Relaxed structures: MoSeS on In2Se3-tet

In the stack, the two sheets are strained by up to about 3% to share a cell.

The stack (In24Mo19S19Se55), relaxed in r2SCAN+rVV10:
117
Lattice="14.0466 0 0 7.0233 12.1647 0 0 0 27.3691" pbc="T T F"
Se 0 0 7.01
Se 7.023 0 7.012
Se 3.512 2.028 7.01
Se 10.534 2.028 7.011
Se 7.024 4.056 7.011
Se 14.046 4.055 7.01
Se 3.512 6.082 7.012
Se 10.535 6.082 7.012
Se 7.024 8.109 7.011
Se 14.047 8.11 7.012
Se 10.535 10.137 7.011
Se 17.558 10.137 7.011
In 4.68 0 8.317
In 11.705 0.001 8.317
In 1.171 2.029 8.317
In 8.195 2.029 8.317
In 4.683 4.053 8.317
In 11.707 4.054 8.317
In 8.193 6.082 8.318
In 15.216 6.082 8.317
In 4.683 8.111 8.317
In 11.706 8.111 8.317
In 8.194 10.137 8.317
In 15.218 10.137 8.317
Se 2.343 0.002 9.992
Se 9.367 0 9.991
Se 5.85 2.032 9.992
Se 12.876 2.026 9.992
Se 9.363 4.053 9.994
Se 16.384 4.054 9.992
Se 5.855 6.083 9.994
Se 12.876 6.08 9.991
Se 9.365 8.112 9.993
Se 16.388 8.11 9.99
Se 5.856 10.136 9.992
Se 12.875 10.138 9.99
In 2.34 0.004 12.507
In 9.371 0.007 12.505
In 5.848 2.037 12.507
In 12.876 2.028 12.507
In 2.338 4.048 12.506
In 9.361 4.053 12.509
In 5.86 6.081 12.508
In 12.871 6.073 12.506
In 9.36 8.111 12.508
In 16.392 8.107 12.504
In 5.862 10.137 12.506
In 12.868 10.14 12.504
Se 0.004 0.002 13.74
Se 7.024 0.009 13.719
Se 3.509 2.029 13.743
Se 10.54 2.031 13.74
Se 14.043 4.049 13.739
Se 7.024 4.056 13.745
Se 3.513 6.073 13.726
Se 10.528 6.082 13.735
Se 7.025 8.108 13.742
Se 14.041 8.107 13.717
Se 10.529 10.143 13.734
Se 17.568 10.136 13.723
S 4.012 0.589 17.141
S 15.097 1.877 17.132
S 6.591 2.509 17.143
S 12.14 3.158 17.138
S 3.634 3.804 17.138
S 9.184 4.434 17.136
S 6.221 5.724 17.139
S 11.782 6.363 17.149
S 8.815 7.639 17.138
S 5.847 8.927 17.146
S 8.445 10.839 17.138
S 19.521 12.121 17.142
S 9.542 1.226 17.152
S 14.732 5.09 17.151
S 17.31 7.013 17.161
S 14.363 8.284 17.177
S 11.412 9.553 17.158
S 16.932 10.201 17.17
S 13.986 11.467 17.169
Mo 0.308 0.17 18.663
Mo 5.853 0.807 18.679
Mo 11.397 1.452 18.671
Mo 2.899 2.09 18.663
Mo 8.44 2.73 18.67
Mo 13.99 3.372 18.666
Mo 5.484 4.012 18.665
Mo 11.032 4.652 18.667
Mo 16.577 5.295 18.678
Mo 8.073 5.931 18.663
Mo 13.621 6.573 18.688
Mo 5.116 7.216 18.676
Mo 10.662 7.85 18.675
Mo 16.205 8.496 18.7
Mo 7.703 9.133 18.666
Mo 13.248 9.77 18.699
Mo 18.789 10.417 18.68
Mo 10.292 11.051 18.672
Mo 15.831 11.694 18.694
Se 4.002 0.597 20.37
Se 9.552 1.245 20.378
Se 15.097 1.876 20.363
Se 6.592 2.521 20.37
Se 12.141 3.159 20.368
Se 3.639 3.794 20.367
Se 9.182 4.439 20.366
Se 14.729 5.072 20.378
Se 6.227 5.717 20.368
Se 11.766 6.355 20.376
Se 17.321 6.996 20.385
Se 8.808 7.637 20.367
Se 14.356 8.276 20.398
Se 5.859 8.922 20.373
Se 11.391 9.558 20.383
Se 16.948 10.205 20.392
Se 8.44 10.841 20.367
Se 13.982 11.486 20.392
Se 19.534 12.126 20.371
